Relaxed surfaces of AuInO2 (P63/mmc)

Miller indices refer to the conventional cell with roughly a = 3.3 Å, c = 12.4 Å. A slab's termination, or an adsorbate's site, needn't be the most stable one. Unless it was free, the lattice is the bulk crystal's, which may come from another functional.

A (0001) slab (4 Au, 4 In and 8 O atoms), relaxed in RPBE:
16
Lattice="3.4149 0 0 0 5.9148 0 0 0 26.8803" pbc="T T F"
Au 1.707 0.839 7.15
O 1.707 0.983 9.208
O 0 3.996 9.295
In 1.707 3.034 10.204
In 0 5.883 10.337
O 0 1.958 11.319
O 1.707 4.978 11.45
Au 0 1.989 13.378
Au 1.707 4.947 13.502
O 0 2.021 15.431
O 1.707 4.915 15.562
In 1.707 2.926 16.543
In 0 0.077 16.676
O 1.707 1.038 17.586
O 0 3.94 17.672
Au 0 3.797 19.73

A (0001) slab with N added as an adsorbate (8 Au, 8 In, 1 N and 16 O atoms), relaxed in RPBE with the first 22 atoms held:
33
Lattice="3.4149 5.9148 0 -3.4149 5.9148 0 0 0 26.8803" pbc="T T F"
Au -1.707 6.754 5.9
Au 1.707 6.754 5.9
O 0 3.996 8.045
O -1.707 6.898 7.958
O 1.707 6.898 7.958
O 0 9.911 8.045
In -1.707 3.034 8.954
In 1.707 3.034 8.954
In 0 5.883 9.087
In 0 11.798 9.087
O 0 1.958 10.069
O 0 7.873 10.069
O -1.707 4.978 10.2
O 1.707 4.978 10.2
Au 0 1.989 12.128
Au 0 7.904 12.128
Au -1.707 4.947 12.252
Au 1.707 4.947 12.252
O 0 2.021 14.181
O 0 7.936 14.181
O -1.707 4.915 14.312
O 1.707 4.915 14.312
In -1.707 8.825 15.286
In 1.707 8.859 15.262
In -0.012 0.078 15.421
In 0.012 5.993 15.421
O -1.708 6.928 16.327
O 1.707 6.996 16.323
O 0.099 3.957 16.456
O -0.1 9.872 16.457
Au -0.255 3.871 18.46
Au 0.255 9.786 18.461
N -1.707 3.81 19.687

A (0001) slab (8 Au, 8 In and 16 O atoms), relaxed in RPBE with the first 22 atoms held:
32
Lattice="3.4149 5.9148 0 -3.4149 5.9148 0 0 0 26.8803" pbc="T T F"
Au -1.707 6.754 5.9
Au 1.707 6.754 5.9
O 0 3.996 8.045
O -1.707 6.898 7.958
O 1.707 6.898 7.958
O 0 9.911 8.045
In -1.707 3.034 8.954
In 1.707 3.034 8.954
In 0 5.883 9.087
In 0 11.798 9.087
O 0 1.958 10.069
O 0 7.873 10.069
O -1.707 4.978 10.2
O 1.707 4.978 10.2
Au 0 1.989 12.128
Au 0 7.904 12.128
Au -1.707 4.947 12.252
Au 1.707 4.947 12.252
O 0 2.021 14.181
O 0 7.936 14.181
O -1.707 4.915 14.312
O 1.707 4.915 14.312
In -1.707 8.839 15.316
In 1.707 8.846 15.291
In -0.001 0.073 15.434
In 0.001 5.988 15.434
O -1.708 6.947 16.341
O 1.707 6.958 16.334
O 0.013 3.944 16.424
O -0.014 9.859 16.424
Au -0.328 3.831 18.485
Au 0.329 9.746 18.485
